Relaxed structures: Im-3m Nb(111) on Fd-3m HfW2(111)

4 cells of Nb(111) on 3 of HfW2(111), with [1-10] along [1-21]; the film is strained by −0.7% and −0.7% in the plane and +1.4% along its normal. The learned potential PET-MAD placed the film on the substrate, for up to three pairs of terminations. DFT then relaxed up to 6 Å on each side of the interface, with the rest of the substrate held and the rest of the film rigid, and the same atoms of each slab alone.

The interface (Hf18Nb52W36), relaxed in r2SCAN+rVV10:
106
Lattice="0 9.2568 0 -8.0166 -4.6284 0 0 0 38.4" pbc="T T F"
Hf -5.338 -3.08 7.104
Hf -8.01 1.549 7.104
Hf -2.666 1.549 7.104
W -5.334 0.003 7.517
W -8.006 4.631 7.517
W -2.661 4.631 7.517
Hf -8.004 -1.539 8.024
Hf -5.332 3.09 8.024
Hf -2.66 7.718 8.024
W -5.339 -1.544 9.638
W -6.676 0.773 9.639
W -4.004 0.771 9.635
W -1.332 0.773 9.639
W -8.011 3.085 9.638
W -2.667 3.085 9.638
W -6.676 5.4 9.635
W -4.004 5.401 9.639
W -1.332 5.4 9.635
Hf -8.013 -1.542 11.275
Hf -5.341 3.086 11.275
Hf -2.669 7.714 11.275
W -8.015 1.542 11.813
W -2.67 1.542 11.813
W -5.343 6.17 11.813
Hf -5.344 0 12.367
Hf 0 0 12.367
Hf -2.672 4.628 12.367
W -6.678 -2.314 13.994
W -2.673 0.001 14.001
W -6.679 2.319 14.007
W -4.01 2.314 14.007
W -1.338 2.315 13.996
W -5.343 4.626 14.007
W 0 4.631 13.994
W -4.008 6.941 14.002
W -1.334 6.944 14
Hf -5.345 0.007 15.651
Hf -8.013 4.626 15.654
Hf -2.678 4.629 15.654
W -8.015 -1.544 16.166
W -5.342 3.086 16.217
W -2.671 7.714 16.183
Hf -2.679 1.531 16.735
Hf -5.326 6.171 16.734
Hf -0.008 6.187 16.734
W -8.001 -3.104 18.33
W -6.668 -0.743 18.327
W -1.352 3.855 18.332
W -4.011 -0.764 18.374
W -5.359 1.552 18.409
W -4.002 3.84 18.416
W -6.664 3.866 18.413
W -2.671 6.158 18.378
W -1.324 8.488 18.378
Nb -2.694 1.461 19.844
Nb -5.252 6.181 19.84
Nb -0.043 6.246 19.849
Nb -7.997 -1.53 20.698
Nb -5.467 0.123 20.674
Nb -2.696 4.427 20.692
Nb -7.839 4.708 20.683
Nb -2.673 -1.54 20.926
Nb -5.351 3.097 21.277
Nb -5.379 -1.821 22.322
Nb -1.548 0.95 22.336
Nb -1.076 5.505 22.334
Nb -4.04 0.786 22.925
Nb -7.966 3.101 22.922
Nb -4.035 5.332 22.917
Nb -0.003 3.064 23.27
Nb -6.558 0.776 23.818
Nb -2.758 3.18 23.84
Nb -6.714 5.259 23.859
Nb -2.68 7.694 23.933
Nb -5.343 3.07 24.868
Nb -5.297 -1.58 24.996
Nb -1.372 0.73 24.996
Nb -1.331 5.432 25
Nb -8.006 -1.54 25.885
Nb -3.998 0.774 25.885
Nb -8.006 3.088 25.885
Nb -3.998 5.402 25.885
Nb -6.671 0.774 26.835
Nb -2.663 3.088 26.835
Nb -6.671 5.402 26.835
Nb -2.663 7.717 26.835
Nb -5.337 -1.54 27.806
Nb -1.328 0.774 27.806
Nb -5.337 3.089 27.806
Nb -1.328 5.403 27.806
Nb -8.008 -1.538 28.73
Nb -4 0.776 28.73
Nb -8.008 3.091 28.73
Nb -4 5.405 28.73
Nb -6.668 0.774 29.802
Nb -2.66 3.089 29.802
Nb -6.668 5.403 29.802
Nb -2.66 7.717 29.802
Nb -5.332 -1.543 30.625
Nb -1.323 0.772 30.625
Nb -5.332 3.086 30.625
Nb -1.323 5.4 30.625
Nb -8.009 -1.537 31.332
Nb -4 0.777 31.332
Nb -8.009 3.091 31.332
Nb -4 5.406 31.332

The strained slab of Im-3m Nb(111) alone (Nb52), relaxed in r2SCAN+rVV10:
52
Lattice="0 9.2568 0 -8.0166 -4.6284 0 0 0 24" pbc="T T F"
Nb -8.009 -1.605 6.591
Nb -4 0.708 6.59
Nb -8.009 3.023 6.591
Nb -4.001 5.337 6.591
Nb -6.664 0.722 7.275
Nb -2.656 3.036 7.275
Nb -6.664 5.35 7.275
Nb -2.656 7.664 7.275
Nb -5.338 -1.611 8.1
Nb -1.33 0.703 8.101
Nb -5.338 3.017 8.1
Nb -1.33 5.332 8.101
Nb -8.003 -1.598 9.183
Nb -3.995 0.716 9.183
Nb -8.003 3.03 9.183
Nb -3.995 5.344 9.183
Nb -6.662 0.725 10.066
Nb -2.653 3.039 10.066
Nb -6.662 5.353 10.066
Nb -2.653 7.667 10.066
Nb -5.327 -1.594 11.049
Nb -1.319 0.72 11.049
Nb -5.327 3.034 11.049
Nb -1.319 5.349 11.05
Nb -7.98 -1.56 12.001
Nb -3.971 0.754 12.001
Nb -7.98 3.068 12.001
Nb -3.971 5.382 12.001
Nb -6.645 0.754 12.95
Nb -2.636 3.069 12.95
Nb -6.645 5.383 12.95
Nb -2.636 7.697 12.95
Nb -5.31 -1.56 13.922
Nb -1.302 0.755 13.922
Nb -5.31 3.069 13.922
Nb -1.302 5.383 13.922
Nb -7.981 -1.557 14.846
Nb -3.973 0.757 14.846
Nb -7.981 3.071 14.846
Nb -3.973 5.385 14.846
Nb -6.641 0.755 15.918
Nb -2.633 3.069 15.918
Nb -6.641 5.383 15.918
Nb -2.633 7.697 15.918
Nb -5.305 -1.562 16.741
Nb -1.297 0.752 16.741
Nb -5.305 3.066 16.741
Nb -1.297 5.38 16.741
Nb -7.982 -1.556 17.448
Nb -3.974 0.758 17.448
Nb -7.982 3.072 17.448
Nb -3.974 5.386 17.448

The interface (Hf18Nb52W36), relaxed in r2SCAN+rVV10:
106
Lattice="0 9.2568 0 -8.0166 -4.6284 0 0 0 38.4" pbc="T T F"
W -8.01 -4.62 6.913
W -5.338 0.009 6.913
W -2.666 4.637 6.913
Hf -8.007 -1.535 7.431
Hf -2.663 -1.535 7.431
Hf -5.335 3.093 7.431
W -5.338 -1.551 8.905
W -6.682 0.778 8.904
W -3.995 0.777 8.902
W -1.338 0.778 8.904
W -8.01 3.077 8.905
W -2.666 3.077 8.905
W -6.667 5.405 8.902
W -4.01 5.407 8.904
W -1.323 5.405 8.902
Hf -8.013 -1.544 10.566
Hf -5.341 3.084 10.566
Hf -2.669 7.713 10.566
W -8.013 1.542 11.11
W -2.669 1.542 11.11
W -5.341 6.17 11.11
Hf -5.342 -0.001 11.635
Hf -8.014 4.627 11.635
Hf -2.67 4.627 11.635
W -6.681 -2.314 13.29
W -4.008 -2.314 13.29
W -2.672 0 13.29
W -6.681 2.314 13.29
W -4.008 2.314 13.29
W -1.336 2.314 13.29
W -5.344 4.628 13.29
W 0 4.628 13.29
W -1.336 6.943 13.29
Hf -8.015 -4.626 14.931
Hf -5.346 0 14.93
Hf -2.673 4.626 14.929
W -5.346 3.086 15.48
W 0 3.085 15.466
W -2.669 7.715 15.477
Hf -5.344 -3.07 16.013
Hf -2.661 1.532 16.016
Hf -0.018 6.17 16.013
W -8.004 -3.101 17.657
W -6.675 -0.747 17.651
W -4.002 -0.75 17.666
W -5.35 1.554 17.66
W -6.669 3.855 17.668
W -4.019 3.853 17.663
W -1.357 3.853 17.653
W -2.693 6.166 17.669
W -1.321 8.477 17.673
Hf -5.328 -2.962 19.17
Hf -2.574 1.473 19.181
Hf -0.113 6.133 19.177
Nb -5.17 0.131 19.949
Nb -7.989 4.402 19.977
Nb -2.88 4.726 19.957
Nb -8.011 -1.536 20.173
Nb -2.68 -1.536 20.425
Nb -6.547 -3.692 21.637
Nb -6.836 0.826 21.659
Nb -2.607 2.946 21.656
Nb -5.342 3.106 21.924
Nb -5.282 -1.525 22.201
Nb -1.359 0.749 22.174
Nb -1.337 5.461 22.175
Nb -4.047 0.72 22.961
Nb -3.925 5.398 22.959
Nb -0.022 7.798 22.956
Nb -8.011 -1.541 23.227
Nb -2.659 -1.524 24.005
Nb -6.676 0.809 24.209
Nb -2.667 3.081 24.21
Nb -6.645 5.401 24.198
Nb -5.268 -1.526 25.09
Nb -1.345 0.735 25.084
Nb -5.329 3.109 25.068
Nb -1.352 5.475 25.087
Nb -7.995 -1.509 26.023
Nb -3.986 0.806 26.023
Nb -7.995 3.12 26.023
Nb -3.986 5.434 26.023
Nb -6.66 -3.822 26.973
Nb -2.651 -1.508 26.973
Nb -6.66 0.806 26.973
Nb -2.651 3.12 26.973
Nb -5.325 -1.508 27.944
Nb -1.316 0.806 27.944
Nb -5.325 3.12 27.944
Nb -1.316 5.435 27.944
Nb -7.996 -1.506 28.869
Nb -3.988 0.808 28.869
Nb -7.996 3.123 28.869
Nb -3.988 5.437 28.869
Nb -6.656 -3.822 29.94
Nb -2.648 -1.508 29.94
Nb -6.656 0.806 29.94
Nb -2.648 3.121 29.94
Nb -5.32 -1.511 30.764
Nb -1.312 0.804 30.764
Nb -5.32 3.118 30.764
Nb -1.312 5.432 30.764
Nb -7.997 -1.505 31.47
Nb -3.989 0.809 31.47
Nb -7.997 3.123 31.47
Nb -3.989 5.438 31.47

The interface (Hf18Nb52W36), relaxed in r2SCAN+rVV10:
106
Lattice="0 9.2568 0 -8.0166 -4.6284 0 0 0 38.4" pbc="T T F"
W -5.344 -1.52 7.261
W -4.027 0.75 7.259
W -6.654 0.751 7.262
W -1.309 0.751 7.262
W -2.672 3.108 7.261
W -6.699 5.378 7.259
W -3.981 5.379 7.262
W -1.355 5.378 7.259
W 0 7.736 7.261
Hf -8.015 -1.544 8.741
Hf -5.342 3.085 8.741
Hf -2.67 7.713 8.741
W -8.015 1.541 9.367
W -2.67 1.541 9.367
W -5.342 6.17 9.367
Hf -5.343 -0.001 9.871
Hf -8.016 4.627 9.871
Hf -2.671 4.627 9.871
W -6.681 -2.314 11.539
W -4.007 -2.314 11.538
W -2.672 -0.002 11.537
W -6.679 2.314 11.538
W -4.009 2.314 11.539
W -1.334 2.314 11.538
W -5.344 4.626 11.537
W 0 4.626 11.537
W -1.336 6.942 11.539
Hf -5.344 0 13.179
Hf 0 0 13.179
Hf -2.672 4.628 13.179
W -2.678 -1.537 13.735
W -5.34 3.078 13.714
W -0.004 3.094 13.715
Hf -5.336 -3.07 14.247
Hf -8.016 1.546 14.267
Hf -2.682 1.531 14.296
W -6.655 -0.751 15.92
W -0.007 1.543 15.872
W -1.351 3.841 15.9
W -6.689 3.871 15.865
W -4 3.853 15.885
W -2.659 6.16 15.913
W -1.336 8.479 15.928
W -4.007 -0.753 15.995
W -5.347 1.531 15.955
Hf -5.327 -3.06 17.341
Hf -7.974 1.543 17.429
Hf -2.703 1.492 17.559
W -7.94 4.632 18.161
W -2.663 4.574 18.177
Hf -7.979 -1.622 18.363
W -5.408 0.03 18.412
Hf -5.444 3.295 18.369
Hf -2.528 7.577 18.593
Nb -5.004 -2.282 20.058
Nb -0.814 5.054 20.07
Nb -4.166 2.31 20.225
Nb -1.095 0.518 20.269
Nb -7.505 2.572 20.571
Nb -3.523 4.897 20.842
Nb -3.584 0.014 20.989
Nb -7.415 -2.121 21.079
Nb -6.177 4.635 21.64
Nb -6.162 0.202 21.756
Nb -2.141 7.132 21.805
Nb -2.059 2.62 21.925
Nb -4.829 -2.185 22.827
Nb -4.812 2.461 22.837
Nb -0.774 4.881 22.843
Nb -0.817 0.141 22.881
Nb -7.473 2.491 23.722
Nb -3.468 4.808 23.742
Nb -7.464 -2.147 23.78
Nb -3.483 0.174 23.847
Nb -6.134 4.778 24.728
Nb -6.133 0.191 24.77
Nb -2.115 2.524 24.798
Nb -2.152 7.122 24.759
Nb -4.786 -2.103 25.71
Nb -0.778 0.212 25.71
Nb -4.786 2.526 25.71
Nb -0.778 4.84 25.71
Nb -7.46 -2.102 26.66
Nb -3.451 0.212 26.66
Nb -7.46 2.526 26.66
Nb -3.451 4.84 26.66
Nb -6.125 0.212 27.631
Nb -2.117 2.526 27.631
Nb -6.125 4.841 27.631
Nb -2.117 7.155 27.631
Nb -4.788 -2.1 28.556
Nb -0.78 0.215 28.556
Nb -4.788 2.529 28.556
Nb -0.78 4.843 28.556
Nb -7.457 -2.102 29.627
Nb -3.448 0.212 29.627
Nb -7.457 2.526 29.627
Nb -3.448 4.841 29.627
Nb -6.12 0.21 30.451
Nb -2.112 2.524 30.451
Nb -6.12 4.838 30.451
Nb -2.112 7.152 30.451
Nb -4.789 -2.099 31.157
Nb -0.781 0.215 31.157
Nb -4.789 2.53 31.157
Nb -0.781 4.844 31.157
